Relaxed point defects in Ga2SeTe (P63mc)

Each is one defect in a periodic cell, named by the atoms that it adds and removes. Nearby atoms may have rearranged, and its site needn't be the most stable one. Unless it was free, the lattice is the bulk crystal's, which may come from another functional.

One interstitial Te atom (Ga28Se14Te15, charge +4), relaxed in r2SCAN+rVV10:
57
Lattice="7.838 6.7879 0 -1.9595 10.1818 0 0 0 16.5238" pbc="T T T"
Te 1.973 10.235 0.137
Se 3.979 4.519 1.813
Se 0.023 4.583 1.821
Se 5.839 7.962 1.817
Se 5.938 14.814 1.834
Se 1.98 8.008 2.022
Se 3.922 11.335 2.013
Se 0.06 11.35 1.995
Ga -0.129 2.349 2.924
Ga 2.022 5.561 2.928
Ga 5.987 12.598 2.927
Ga 5.888 5.704 2.957
Ga -0.055 9.084 3.123
Ga 4.004 9.051 3.118
Ga 1.99 12.574 3.117
Ga 0.036 2.262 5.375
Ga 5.876 5.723 5.396
Ga 2.014 5.768 5.378
Ga 5.814 12.5 5.384
Ga -0.013 9.111 5.538
Ga 3.952 9.104 5.528
Ga 1.965 12.517 5.529
Te 0.022 4.583 6.548
Te 3.933 4.624 6.75
Te 5.949 7.961 6.748
Te 5.848 14.727 6.733
Te 1.981 7.956 6.77
Te -0.002 11.388 6.787
Te 3.946 11.377 6.786
Se -0.047 2.291 10.045
Se 1.915 5.633 10.049
Se -0.035 9.051 10.045
Se 5.898 12.458 10.025
Se 5.856 5.66 10.104
Se 3.902 9.033 10.066
Se 1.936 12.448 10.082
Ga 3.882 4.516 11.104
Ga 1.933 7.896 11.095
Ga 5.872 7.938 11.126
Ga -0.053 11.321 11.093
Ga 3.955 11.32 11.074
Ga 5.887 14.694 11.105
Ga -0.019 4.526 11.179
Ga 1.923 7.85 13.514
Ga -0.093 11.348 13.51
Ga 3.995 11.334 13.488
Ga -0.013 4.529 13.623
Ga 3.867 4.776 13.551
Ga 6.102 7.823 13.574
Ga 5.69 14.551 13.552
Te -0.065 9.047 14.818
Te 3.931 9.029 14.786
Te 1.952 12.478 14.752
Te 0.014 2.284 15.025
Te 5.865 5.638 14.999
Te 1.913 5.684 15.01
Te 5.845 12.404 15.014
